Relaxed structures from a DFT study of an O vacancy near the interface of amorphous Al2O3 on amorphous SiO2

They can include metastable forms and reference structures, such as a clean host or a free molecule. Learned potentials proposed many of the starting structures, and made any amorphous part.

A periodic cell (Al52O147Si35, charge -2), relaxed in r2SCAN:
234
Lattice="11 0 0 0 11 0 0 0 24.3453" pbc="T T T"
Al 5.318 1.09 0.095
Al 2.451 2.997 0.094
O 3.998 8.804 0.066
Si 7.056 7.471 0.207
O 0.948 2.084 0.281
O 4.022 2.232 0.396
O 3.042 6.169 0.391
Si 8.851 5.259 0.476
O 2.421 10.546 0.611
Al 5.966 4.885 0.664
Al 0.864 0.378 0.78
Al 10.463 2.943 0.873
O 8.006 8.475 1.127
O 9.401 1.643 1.183
O 7.63 4.429 1.198
O 6.103 6.614 1.252
Al 9.768 7.881 1.261
O 1.837 8.167 1.574
O 5.111 0.376 1.721
O 9.472 6.167 1.704
Al 4.006 9.927 1.67
O 2.563 3.624 1.765
Al 2.45 6.532 1.984
Al 4.116 2.924 2.134
O 5.4 4.053 2.056
O 5.345 8.837 2.263
O 10.88 3.692 2.414
Al 7.045 9.291 2.528
O 0.583 10.975 2.491
Al 8.484 1.367 2.594
O 10.431 8.645 2.625
Al 1.237 9.296 2.846
O 7.46 10.938 2.782
O 1.214 5.676 2.918
Al 5.576 7.078 3.034
Al 7.08 4.19 3.073
Al 10.293 5.292 3.055
O 3.002 9.984 3.145
O 7.077 2.349 3.18
Al 1.502 3.817 3.185
Al 5.856 0.981 3.301
O 3.751 6.677 3.266
O 4.362 2.055 3.649
O 8.74 4.482 3.749
O 7.076 8.053 3.74
Al 0.324 0.94 3.937
O 9.626 1.483 3.948
O 6.228 5.575 3.942
O 1.571 2.139 3.959
O 2.776 4.169 4.391
O 10.147 6.411 4.398
O 1.052 8.589 4.433
Al 10.267 8.178 4.456
O 5.449 10.8 4.61
Al 3.728 10.313 4.697
Al 3.094 5.844 4.778
Al 3.106 2.435 4.993
Al 9.397 2.558 5.35
Al 9.12 5.312 5.447
Al 7.63 8.22 5.437
O 0.299 10.961 5.443
O 10.787 3.614 5.475
O 2.973 0.635 5.598
O 3.371 8.881 5.671
Al 6.162 5.907 5.787
O 4.39 5.615 5.881
O 7.885 6.478 5.888
O 7.84 9.998 6.011
O 8.336 3.733 6.11
O 2.064 6.587 6.112
O 5.911 7.712 6.122
Al 1.556 8.332 6.088
Al 6.389 0.017 6.168
Al 9.584 10.516 6.189
O 6.502 1.677 6.442
Al 1.619 0.192 6.62
O 9.456 1.307 6.593
O 3.444 3.011 6.712
O 10.159 5.668 6.939
Al 4.586 8.547 6.873
O 6.101 4.55 7.085
Al 7.091 3.111 7.152
Al 10.858 4.097 7.153
O 5.493 10.015 7.245
Al 4.362 4.498 7.316
Al 10.415 7.373 7.37
O 1.746 9.656 7.487
O 1.231 1.501 7.706
O 1.466 4.287 7.783
Al 1.982 5.955 7.785
O 10.013 10.496 7.99
Al 10.461 1.295 8.219
Al 2.443 2.84 8.264
O 10.058 3.06 8.382
O 3.613 5.819 8.398
O 9.032 7.975 8.464
O 0.744 6.957 8.576
O 4.016 8.674 8.585
O 8.279 5.32 8.857
O 7.268 2.935 8.966
O 4.24 3.549 9.02
Al 5.734 9.515 8.957
Al 2.468 9.358 9.081
Al 8.966 9.625 9.096
O 7.353 10.307 9.245
Al 7.885 6.892 9.281
Al 8.852 3.833 9.425
O 6.339 7.83 9.533
O 5.095 0.019 9.736
Al 5.824 3.54 9.849
O 1.944 2.704 9.98
O 10.863 0.96 10.1
O 2.484 10.816 10.062
Al 3.783 5.29 10.19
Al 0.846 6.824 10.327
O 1.891 5.397 10.361
O 1.994 8.208 10.442
Al 6.711 0.576 10.459
O 5.649 5.174 10.471
O 9.573 9.784 10.711
Al 1.591 1.192 10.792
O 8.333 1.146 10.885
O 9.784 4.008 10.913
Si 9.694 0.323 11.117
O 7.92 6.78 11.078
O 4.13 6.857 11.135
O 5.916 2.329 11.169
Al 6.002 6.896 11.156
Al 4.084 10.775 11.155
O 10.486 7.172 11.277
Al 1.607 3.886 11.367
Si 3.061 7.94 11.704
O 3.396 4.037 11.808
O 5.911 10.838 11.938
O 3.772 9.299 12.015
O 3.185 0.96 12.114
Si 9.154 7.008 12.136
O 0.976 2.265 12.207
O 7.599 3.919 12.273
Si 9.188 4.196 12.398
O 10.213 0.514 12.647
Si 6.462 2.877 12.641
O 0.973 4.83 12.735
O 6.141 7.675 12.759
O 2.158 7.263 12.852
O 9.293 5.666 13.039
O 8.702 8.167 13.182
Si 10.789 1.898 13.28
O 9.739 3.089 13.418
Si 3.764 3.915 13.394
Si 6.184 0.159 13.494
O 6.944 1.604 13.532
O 5.368 3.742 13.468
Si 1.735 5.893 13.64
Si 3.325 1.014 13.738
Si 7.186 8.329 13.782
O 3.159 2.58 14.125
O 6.99 9.931 14.124
O 4.748 0.405 14.209
O 3.138 5.199 14.176
O 2.212 0.098 14.474
O 0.178 1.621 14.816
O 0.762 6.386 14.822
O 7.092 7.653 15.262
Si 1.118 0.562 15.568
Si 0.028 6.487 16.229
O 0.275 10.337 16.158
O 9.828 5.414 16.447
O 10.388 7.957 16.475
O 1.886 1.288 16.772
Si 6.883 7.779 16.847
O 5.42 7.187 17.231
Si 10.712 9.32 17.271
O 7.086 9.363 17.31
O 1.143 6.224 17.358
O 8.192 1.143 17.596
O 7.83 6.698 17.596
O 1.61 3.665 17.771
Si 8.88 5.491 17.766
O 8.236 3.981 17.936
O 3.179 8.155 17.851
O 9.444 9.925 18.049
Si 1.848 2.121 18.128
Si 7.964 10.544 18.068
Si 1.853 5.164 18.322
O 3.433 5.549 18.274
Si 4.224 6.982 18.27
O 0.754 9.032 18.457
Si 8.054 2.489 18.572
O 3.268 1.956 18.894
Si 2.267 8.918 18.938
O 9.784 6.012 19.014
O 0.736 1.467 19.139
O 2.868 10.387 19.126
O 6.556 2.274 19.184
O 7.27 10.745 19.532
O 9.092 2.409 19.84
O 1.142 5.223 19.787
O 4.716 7.17 19.814
Si 3.364 0.692 19.91
Si 6.384 0.971 20.156
O 4.872 0.488 20.323
Si 10.68 5.706 20.335
O 2.348 8.057 20.303
Si 0.778 1.29 20.77
Si 3.711 7.56 21.045
O 9.719 4.663 21.108
O 2.334 0.973 21.152
Si 9.68 3.08 21.215
O 10.78 0.182 21.356
O 0.242 2.667 21.405
O 10.949 6.822 21.435
O 6.801 1.409 21.613
O 4.37 8.838 21.784
O 3.459 6.363 22.068
O 9.872 8.975 22.156
O 8.83 2.648 22.506
Si 10.974 7.883 22.643
Si 10.035 10.495 22.641
O 8.57 0.092 22.944
Si 7.765 1.489 22.892
O 1.476 8.441 22.857
O 2.564 4.131 23.173
Si 5.005 9.227 23.201
O 5.244 10.784 23.325
Si 3.525 5.408 23.388
O 6.34 8.318 23.419
O 5.08 4.95 23.566
O 7.991 6.309 23.884
O 10.887 10.52 24.001
O 10.486 7.441 24.111
O 6.852 1.843 24.159
O 9.961 4.306 24.241
Al 2.221 8.871 24.323

A periodic cell (Al52O147Si35, charge -1, net moment 1 μB), relaxed in r2SCAN:
234
Lattice="11 0 0 0 11 0 0 0 24.3453" pbc="T T T"
Al 2.339 8.697 0.028
Al 2.496 2.945 0.147
Al 5.314 1 0.165
Si 7.108 7.41 0.176
O 2.955 6.164 0.281
O 4.161 8.659 0.257
O 1.03 2.006 0.381
Si 8.913 5.188 0.443
O 4.051 2.174 0.541
Al 6.011 4.789 0.574
O 2.521 10.387 0.649
Al 0.998 0.276 0.792
Al 10.509 2.862 0.888
O 6.066 6.544 1.133
O 9.397 1.612 1.175
O 7.665 4.377 1.166
Al 9.814 7.81 1.217
O 8.04 8.363 1.156
O 1.815 8.043 1.599
O 9.523 6.095 1.681
O 5.179 0.205 1.765
O 2.59 3.713 1.777
Al 4.117 9.781 1.761
Al 2.344 6.367 1.91
O 5.423 4.114 2.065
Al 4.131 2.985 2.205
O 10.877 3.638 2.432
O 0.674 10.912 2.507
Al 8.508 1.335 2.592
O 5.59 8.624 2.61
O 10.442 8.644 2.559
Al 7.303 9.179 2.689
Al 5.371 6.841 2.826
Al 1.267 9.216 2.85
O 7.504 10.898 2.801
Al 7.113 4.17 3.018
O 1.169 5.617 3.002
O 7.085 2.327 3.143
Al 10.281 5.244 3.085
Al 1.485 3.754 3.215
O 3.649 6.532 3.165
O 3.078 9.828 3.186
Al 5.907 0.919 3.303
O 4.408 2.024 3.649
O 8.719 4.467 3.757
Al 0.353 0.891 3.932
O 9.657 1.457 3.946
O 1.615 2.081 3.941
O 6.292 5.698 3.861
O 8.117 8.328 3.956
Al 10.111 8.188 4.31
O 2.796 4.116 4.385
O 10.083 6.419 4.389
O 0.96 8.547 4.434
O 5.503 10.771 4.642
Al 3.785 10.277 4.722
Al 2.986 5.814 4.755
Al 3.139 2.391 4.997
Al 9.432 2.527 5.357
O 10.817 3.603 5.442
Al 9.083 5.317 5.455
O 0.361 10.964 5.455
O 3.027 0.603 5.612
Al 7.615 8.231 5.645
Al 6.121 5.939 5.715
O 3.361 8.847 5.677
O 4.347 5.677 5.814
O 7.849 6.476 5.963
O 5.882 7.766 5.978
Al 1.585 8.343 6.041
O 8.371 3.718 6.116
O 1.981 6.582 6.105
O 7.898 9.969 6.139
Al 6.437 0.004 6.205
Al 9.667 10.494 6.246
O 6.541 1.667 6.439
Al 1.656 0.193 6.632
O 9.508 1.289 6.606
O 3.45 3.01 6.695
O 10.157 5.663 6.913
Al 4.577 8.527 6.883
O 6.067 4.551 6.967
Al 7.083 3.13 7.13
Al 10.861 4.088 7.128
O 5.508 9.981 7.238
Al 4.333 4.527 7.269
Al 10.305 7.363 7.374
O 1.702 9.614 7.456
O 1.261 1.498 7.714
O 1.469 4.29 7.754
Al 1.939 5.968 7.806
O 10.049 10.498 8.045
Al 10.488 1.304 8.25
Al 2.455 2.851 8.266
O 3.601 5.858 8.349
O 10.063 3.072 8.373
O 0.69 7.019 8.53
O 8.971 7.998 8.473
O 3.986 8.697 8.574
O 8.287 5.348 8.837
O 7.243 2.988 8.938
O 4.221 3.587 8.985
Al 5.712 9.537 8.969
Al 2.433 9.371 9.072
Al 8.946 9.653 9.119
O 7.33 10.329 9.248
Al 7.842 6.897 9.299
Al 8.848 3.853 9.413
O 6.299 7.843 9.51
O 5.072 0.054 9.712
Al 5.8 3.572 9.833
O 1.929 2.725 9.971
O 2.461 10.844 10.027
O 10.857 0.987 10.117
Al 3.753 5.318 10.166
O 1.846 5.43 10.276
Al 0.794 6.859 10.297
O 5.62 5.21 10.437
O 1.952 8.229 10.419
Al 6.689 0.612 10.45
O 9.54 9.82 10.734
Al 1.587 1.218 10.808
O 8.317 1.19 10.851
O 9.79 4.039 10.896
Si 9.671 0.363 11.124
O 5.89 2.358 11.142
O 7.865 6.793 11.08
O 4.085 6.878 11.117
Al 4.062 10.806 11.135
Al 5.956 6.923 11.157
O 10.422 7.201 11.228
Al 1.562 3.924 11.33
Si 3.022 7.968 11.687
O 3.36 4.095 11.759
O 5.88 10.876 11.918
O 3.749 9.323 11.972
O 3.137 0.974 12.097
Si 9.112 7.038 12.125
O 0.953 2.307 12.207
O 7.593 3.938 12.219
Si 9.18 4.228 12.38
Si 6.444 2.917 12.612
O 10.178 0.56 12.653
O 0.938 4.895 12.674
O 6.095 7.719 12.743
O 2.109 7.314 12.835
O 9.266 5.697 13.022
O 8.662 8.201 13.159
Si 10.769 1.937 13.288
Si 3.741 3.969 13.348
O 9.724 3.134 13.415
O 5.347 3.805 13.409
Si 6.157 0.199 13.478
O 6.916 1.646 13.507
Si 1.694 5.934 13.614
Si 3.295 1.059 13.726
Si 7.148 8.367 13.767
O 3.146 2.633 14.078
O 3.104 5.245 14.13
O 6.959 9.97 14.104
O 4.72 0.45 14.182
O 2.196 0.159 14.49
O 0.147 1.647 14.824
O 0.712 6.397 14.797
O 7.061 7.681 15.239
Si 1.086 0.59 15.585
O 0.28 10.324 16.139
Si 10.994 6.503 16.215
O 9.815 5.41 16.453
O 10.335 7.966 16.452
O 1.803 1.306 16.822
Si 6.877 7.817 16.828
O 5.405 7.271 17.235
O 1.137 6.279 17.326
Si 10.695 9.319 17.255
O 7.103 9.398 17.274
O 8.166 1.18 17.613
O 7.804 6.711 17.565
O 1.707 3.735 17.707
Si 8.852 5.507 17.763
O 3.212 8.311 17.916
O 8.201 4.003 17.97
O 9.452 9.971 18.032
Si 1.863 2.2 18.139
Si 7.965 10.57 18.055
Si 1.864 5.231 18.289
O 3.425 5.674 18.288
Si 4.226 7.097 18.293
O 0.718 8.982 18.445
Si 8.026 2.509 18.607
O 3.3 1.968 18.855
O 9.758 6.052 19
Si 2.21 8.965 18.996
O 0.749 1.693 19.226
O 6.544 2.268 19.255
O 2.652 10.469 19.295
O 7.271 10.728 19.523
O 1.121 5.227 19.742
O 4.729 7.25 19.843
Si 3.338 0.764 19.942
O 9.073 2.429 19.869
Si 6.361 0.921 20.164
O 4.845 0.417 20.268
Si 10.674 5.739 20.301
O 2.323 8.046 20.326
Si 0.805 1.401 20.837
O 9.725 4.708 21.099
Si 3.674 7.52 21.06
O 2.39 1.211 21.205
O 10.964 0.126 21.338
Si 9.588 3.136 21.253
O 10.971 6.863 21.388
O 0.094 2.63 21.598
O 6.729 1.254 21.664
O 4.284 8.725 21.95
O 3.423 6.233 21.979
O 9.921 9.004 22.195
O 8.573 2.836 22.467
Si 0.014 7.88 22.631
Si 10.15 10.534 22.627
O 8.734 0.25 22.896
Si 7.733 1.514 22.885
O 1.529 8.378 22.911
O 2.559 4.019 23.179
Si 3.486 5.326 23.324
Si 5.041 9.151 23.282
O 6.43 8.31 23.404
O 5.18 10.715 23.384
O 5.036 4.864 23.543
O 8.025 6.232 23.862
O 10.966 10.517 24.009
O 10.496 7.356 24.067
O 6.826 1.778 24.188
O 10.025 4.221 24.235

A periodic cell (Al52O147Si35), relaxed in r2SCAN:
234
Lattice="11 0 0 0 11 0 0 0 24.3453" pbc="T T T"
Al 2.395 8.406 0.033
Al 5.365 1.001 0.125
Al 2.498 2.898 0.131
O 2.885 6.338 0.198
Si 7.133 7.411 0.258
O 1.039 1.948 0.357
Si 8.906 5.149 0.433
O 4.197 8.709 0.356
O 4.067 2.14 0.503
Al 6.003 4.806 0.583
O 2.379 10.3 0.588
Al 0.87 0.214 0.749
Al 10.519 2.808 0.854
O 9.452 1.527 1.19
O 7.654 4.346 1.155
O 6.066 6.537 1.177
Al 9.87 7.742 1.222
O 8.111 8.3 1.253
Al 3.835 10.028 1.594
O 5.16 0.183 1.731
O 9.551 6.029 1.675
O 1.866 8 1.68
O 2.624 3.678 1.762
Al 2.384 6.322 1.932
O 5.43 4.082 2.059
Al 4.161 2.934 2.178
O 10.916 3.541 2.411
O 0.63 10.87 2.505
Al 8.509 1.276 2.578
O 10.533 8.522 2.588
Al 7.452 9.09 2.832
O 7.519 10.833 2.802
Al 5.435 6.765 2.918
Al 1.275 9.194 2.861
Al 7.124 4.103 3.013
Al 10.305 5.129 3.037
O 1.189 5.543 2.955
O 5.86 8.435 2.985
O 7.079 2.264 3.103
Al 1.519 3.7 3.196
O 3.685 6.45 3.179
O 3.079 9.866 3.168
Al 5.925 0.851 3.268
O 4.396 1.963 3.625
O 8.753 4.363 3.722
Al 0.313 0.871 3.917
O 6.329 5.569 3.913
O 9.611 1.402 3.979
O 1.6 2.036 3.967
O 8.442 8.412 4.116
Al 10.231 7.99 4.318
O 2.796 4.07 4.403
O 10.189 6.261 4.376
O 0.99 8.569 4.503
Al 3.854 10.263 4.691
O 5.547 10.786 4.664
Al 3.023 5.758 4.775
Al 3.151 2.342 4.996
Al 9.392 2.495 5.367
O 10.768 3.582 5.439
Al 9.159 5.196 5.427
O 0.243 10.917 5.456
O 2.994 0.53 5.59
O 3.528 8.796 5.635
O 4.387 5.686 5.826
Al 6.195 5.885 5.753
Al 7.784 8.167 5.761
O 7.943 6.383 5.907
Al 1.831 8.333 5.997
O 8.334 3.686 6.103
O 1.988 6.584 6.123
O 6.045 7.701 6.131
O 8.008 9.986 6.123
Al 6.503 10.989 6.202
Al 9.664 10.606 6.406
O 6.585 1.64 6.486
Al 1.6 0.168 6.593
O 9.516 1.348 6.703
O 3.491 2.963 6.686
O 10.187 5.601 6.918
Al 4.697 8.498 6.911
O 6.071 4.541 7.021
Al 10.9 4.04 7.128
Al 7.085 3.118 7.166
O 5.61 9.959 7.248
Al 4.328 4.529 7.276
Al 10.112 7.285 7.392
O 1.691 9.55 7.368
O 1.258 1.476 7.697
O 1.519 4.268 7.697
Al 1.898 5.965 7.869
O 10.075 10.523 8.144
Al 2.489 2.827 8.258
O 3.591 5.878 8.343
Al 10.519 1.347 8.352
O 10.097 3.11 8.424
O 0.613 7.105 8.44
O 8.886 8.034 8.524
O 3.987 8.75 8.541
O 8.32 5.42 8.839
O 7.266 3.039 8.968
O 4.211 3.592 8.977
Al 2.429 9.403 9.034
Al 5.725 9.587 8.998
Al 8.944 9.674 9.209
O 7.34 10.368 9.299
Al 8.863 3.916 9.428
Al 7.769 6.921 9.358
O 6.248 7.89 9.56
O 5.075 0.117 9.692
Al 5.793 3.614 9.83
O 1.888 2.748 9.942
O 2.448 10.89 9.966
O 1.761 5.483 10.148
O 10.855 1.019 10.175
Al 3.723 5.344 10.157
Al 0.714 6.928 10.236
O 5.592 5.253 10.423
O 1.912 8.261 10.36
Al 6.685 0.67 10.473
Al 1.592 1.255 10.831
O 9.544 9.86 10.812
O 8.314 1.23 10.896
O 9.801 4.09 10.913
O 5.881 2.402 11.135
O 7.796 6.798 11.123
O 4.024 6.895 11.118
Al 4.053 10.852 11.103
Si 9.664 0.406 11.193
Al 5.894 6.963 11.199
O 10.341 7.245 11.173
Al 1.477 3.979 11.268
O 3.292 4.164 11.691
Si 2.968 8.011 11.65
O 3.724 9.355 11.897
O 5.845 10.928 11.917
O 3.097 1 12.062
Si 9.067 7.082 12.132
O 0.936 2.374 12.211
O 7.594 3.975 12.218
Si 9.178 4.28 12.398
Si 6.423 2.974 12.607
O 0.892 4.994 12.589
O 10.178 0.619 12.711
O 2.04 7.397 12.802
O 6.037 7.771 12.771
O 9.254 5.753 13.033
O 8.614 8.256 13.147
Si 10.774 2.005 13.323
O 5.304 3.889 13.338
Si 3.695 4.031 13.284
O 9.725 3.199 13.441
Si 6.115 0.25 13.482
O 6.863 1.705 13.517
Si 1.642 6.001 13.568
Si 3.253 1.107 13.699
Si 7.108 8.418 13.781
O 3.12 2.688 14.014
O 3.056 5.305 14.06
O 6.918 10.023 14.107
O 4.668 0.493 14.165
O 2.144 0.207 14.443
O 0.67 6.431 14.764
O 0.154 1.726 14.861
O 7.054 7.729 15.248
Si 1.076 0.626 15.589
O 0.265 10.365 16.143
Si 10.979 6.529 16.199
O 9.801 5.437 16.437
O 10.332 7.996 16.445
O 1.851 1.306 16.81
Si 6.873 7.844 16.841
O 5.403 7.288 17.234
O 1.141 6.286 17.286
Si 10.691 9.344 17.256
O 7.092 9.42 17.301
O 8.154 1.193 17.596
O 7.803 6.735 17.567
O 1.705 3.739 17.668
Si 8.846 5.524 17.753
O 3.202 8.31 17.913
O 8.195 4.02 17.954
O 9.45 9.992 18.042
Si 1.873 2.213 18.123
Si 7.965 10.593 18.067
Si 1.866 5.235 18.25
O 3.427 5.678 18.268
Si 4.222 7.103 18.285
O 0.714 8.988 18.441
Si 8.013 2.525 18.584
O 3.302 2.007 18.863
O 9.759 6.056 18.991
Si 2.209 8.988 18.984
O 0.75 1.694 19.2
O 6.526 2.292 19.226
O 2.644 10.502 19.236
O 7.292 10.771 19.546
O 1.129 5.224 19.705
O 9.059 2.428 19.847
O 4.722 7.259 19.839
Si 3.337 0.775 19.917
Si 6.342 0.954 20.146
O 4.84 0.401 20.23
Si 10.686 5.726 20.277
O 2.341 8.114 20.345
Si 0.8 1.37 20.806
O 9.746 4.692 21.082
Si 3.67 7.516 21.055
O 2.384 1.192 21.188
Si 9.595 3.122 21.225
O 10.965 0.083 21.293
O 0.008 6.828 21.38
O 0.088 2.589 21.583
O 6.64 1.345 21.656
O 3.372 6.192 21.919
O 4.313 8.619 22.049
O 9.907 8.948 22.146
O 8.586 2.824 22.448
Si 10.099 10.491 22.547
Si 0.019 7.856 22.61
O 8.669 0.21 22.739
Si 7.724 1.509 22.824
O 1.524 8.365 22.914
O 2.495 4.064 23.244
Si 3.434 5.36 23.3
Si 5.064 9.147 23.344
O 5.136 10.72 23.363
O 6.479 8.366 23.519
O 4.967 4.906 23.596
O 8.015 6.228 23.894
O 10.824 10.492 23.975
O 10.516 7.321 24.054
O 6.889 1.74 24.186
O 10.013 4.173 24.231

A periodic cell (Al52O147Si35, charge +2), relaxed in r2SCAN:
234
Lattice="11 0 0 0 11 0 0 0 24.3453" pbc="T T T"
Al 5.329 0.989 0.092
Al 2.455 2.877 0.12
Al 2.299 8.437 0.083
O 2.81 6.397 0.226
Si 7.113 7.511 0.249
O 0.989 1.932 0.32
Si 8.851 5.227 0.325
O 4.101 8.77 0.383
O 4.05 2.146 0.453
Al 5.896 4.915 0.465
O 2.226 10.327 0.69
Al 0.708 0.243 0.824
Al 10.505 2.835 0.809
O 7.547 4.399 0.939
O 9.48 1.522 1.201
O 6.035 6.614 1.153
Al 9.863 7.792 1.196
O 8.096 8.35 1.291
O 9.449 6.068 1.627
Al 3.721 10.082 1.604
O 5.088 0.188 1.734
O 2.627 3.625 1.777
O 1.846 8.056 1.782
O 5.369 4.127 1.941
Al 2.383 6.393 1.966
Al 4.171 2.905 2.115
O -0.001 3.501 2.381
Al 8.441 1.301 2.527
O 10.514 8.579 2.589
O 0.564 10.983 2.641
Al 7.049 4.085 2.744
O 7.46 10.86 2.822
Al 10.287 5.085 2.857
O 1.167 5.556 2.894
Al 5.459 6.778 2.909
Al 7.444 9.117 2.869
Al 1.232 9.295 2.932
O 6.97 2.273 3.048
O 5.886 8.426 3.129
Al 1.584 3.792 3.201
O 3.708 6.485 3.222
O 3.042 9.887 3.224
Al 5.862 0.832 3.257
O 8.735 4.116 3.319
O 4.351 1.979 3.612
O 6.381 5.514 3.811
Al 0.189 1.114 3.941
O 9.47 1.567 3.985
O 1.542 2.199 4.114
O 10.139 6.291 4.136
O 8.437 8.55 4.21
Al 10.164 8.03 4.263
O 2.88 4.175 4.464
O 0.851 8.721 4.67
Al 3.843 10.216 4.746
Al 8.985 3.18 4.818
O 5.5 10.871 4.753
Al 3.181 5.84 4.862
Al 3.149 2.349 4.989
O 10.56 3.814 5.347
O 10.974 0.356 5.6
O 2.879 0.46 5.581
Al 6.512 5.524 5.628
Al 9.678 5.638 5.639
O 3.655 8.659 5.597
O 8.175 4.782 5.734
Al 7.95 8.461 5.936
O 4.574 6.004 5.979
Al 1.937 8.337 6.014
O 8.065 10.294 6.113
O 8.441 2.156 6.216
O 2.038 6.585 6.168
O 6.671 7.238 6.244
O 9.527 7.562 6.193
Al 9.294 0.558 6.257
Al 6.356 10.902 6.339
Al 1.459 0.177 6.578
O 3.519 2.915 6.659
O 6.011 4.14 6.704
Al 4.875 7.888 6.739
Al 0.078 3.866 7.017
O 10.629 5.542 7.092
O 5.88 9.392 7.065
O 6.141 1.323 7.222
Al 7.042 2.768 7.193
Al 4.368 4.449 7.283
O 1.629 9.553 7.344
O 1.308 1.488 7.737
O 1.633 4.149 7.699
Al 1.836 5.895 7.944
Al 9.988 6.994 7.903
O 9.751 0.261 8.001
Al 2.633 2.747 8.292
O 10.111 3.099 8.298
O 3.998 8.59 8.34
O 3.591 5.767 8.359
O 8.9 8.32 8.517
O 0.637 7.15 8.595
Al 10.805 1.522 8.726
O 8.752 5.85 8.733
O 7.39 3.372 8.878
O 4.3 3.483 8.94
Al 5.657 9.424 8.872
Al 2.508 9.326 8.98
Al 8.92 10.005 9.037
O 7.24 10.354 9.19
Al 8.973 4.146 9.266
Al 7.858 7.206 9.448
O 6.232 7.85 9.608
O 4.992 10.868 9.683
Al 5.862 3.592 9.818
O 1.885 2.644 9.946
O 2.449 10.784 9.999
O 1.777 5.422 10.142
Al 3.74 5.316 10.189
Al 6.627 0.534 10.44
O 10.941 0.971 10.36
O 5.611 5.215 10.397
Al 0.816 6.926 10.396
O 2.046 8.223 10.368
O 9.604 9.853 10.624
O 9.824 4.129 10.792
O 8.297 1.09 10.861
Al 1.706 1.163 10.95
O 5.932 2.299 11.021
O 7.832 6.735 11.125
O 4.068 6.837 11.178
Al 5.926 6.886 11.239
O 10.349 7.227 11.192
Al 4.067 10.701 11.168
Si 9.655 0.32 11.252
Al 1.51 3.9 11.281
O 3.317 4.096 11.655
Si 3.009 7.951 11.713
O 5.828 10.858 11.915
O 3.163 0.926 12.093
O 7.616 3.897 12.058
O 3.716 9.285 12.09
Si 9.095 7.023 12.171
O 0.991 2.293 12.26
Si 9.191 4.216 12.3
Si 6.466 2.893 12.516
O 0.88 4.891 12.584
O 1.944 7.267 12.699
O 10.162 0.519 12.764
O 6.086 7.698 12.792
O 9.257 5.656 13.006
O 5.355 3.835 13.223
O 8.643 8.193 13.174
Si 10.787 1.927 13.335
O 9.707 3.095 13.303
Si 3.745 3.984 13.256
O 6.898 1.645 13.443
Si 6.14 0.194 13.48
Si 1.623 5.901 13.574
Si 3.297 1.064 13.748
Si 7.134 8.36 13.824
O 3.19 2.656 14.007
O 3.086 5.265 13.999
O 6.965 9.978 14.08
O 4.715 0.448 14.194
O 2.154 0.209 14.474
O 0.672 6.338 14.77
O 0.153 1.722 14.875
O 7.053 7.703 15.289
Si 1.064 0.611 15.621
O 0.225 10.345 16.101
Si 10.97 6.484 16.214
O 9.778 5.41 16.448
O 10.344 7.966 16.407
O 1.819 1.272 16.855
Si 6.858 7.818 16.892
Si 10.67 9.32 17.227
O 1.126 6.246 17.299
O 5.396 7.239 17.268
O 7.054 9.4 17.334
O 8.14 1.169 17.622
O 7.81 6.721 17.602
O 1.637 3.694 17.703
Si 8.835 5.492 17.778
O 3.181 8.261 17.91
O 8.182 3.992 17.972
O 9.425 9.95 18.015
Si 7.947 10.569 18.091
Si 1.834 2.176 18.177
Si 1.846 5.19 18.268
O 3.409 5.621 18.255
Si 4.193 7.052 18.298
O 0.709 8.999 18.402
Si 8.001 2.501 18.61
O 3.273 2.009 18.905
O 9.758 6.007 19.014
Si 2.199 8.992 18.956
O 2.661 10.501 19.189
O 0.727 1.621 19.256
O 6.518 2.27 19.26
O 7.3 10.752 19.583
O 1.132 5.203 19.733
Si 3.334 0.752 19.929
O 9.048 2.408 19.877
O 4.649 7.207 19.866
O 4.837 0.372 20.242
Si 6.335 0.93 20.173
Si 10.686 5.692 20.301
O 2.29 8.165 20.347
Si 0.799 1.31 20.867
O 9.758 4.663 21.131
Si 3.585 7.509 21.054
O 2.389 1.133 21.22
Si 9.594 3.089 21.252
O 10.996 0.03 21.431
O 0.008 6.808 21.395
O 0.079 2.543 21.621
O 6.614 1.327 21.694
O 3.164 6.211 21.908
O 4.283 8.548 22.081
O 9.852 8.898 22.2
O 8.588 2.789 22.491
Si 0.01 7.835 22.615
Si 10.061 10.432 22.624
O 8.643 0.172 22.76
Si 7.713 1.476 22.844
O 1.485 8.419 22.934
O 2.375 4.103 23.305
Si 3.291 5.413 23.291
O 4.962 10.756 23.329
Si 4.966 9.183 23.353
O 4.848 5.004 23.511
O 6.432 8.519 23.588
O 7.993 6.366 23.83
O 10.556 7.274 24.079
O 10.688 10.381 24.116
O 6.897 1.653 24.235
O 9.985 4.223 24.238
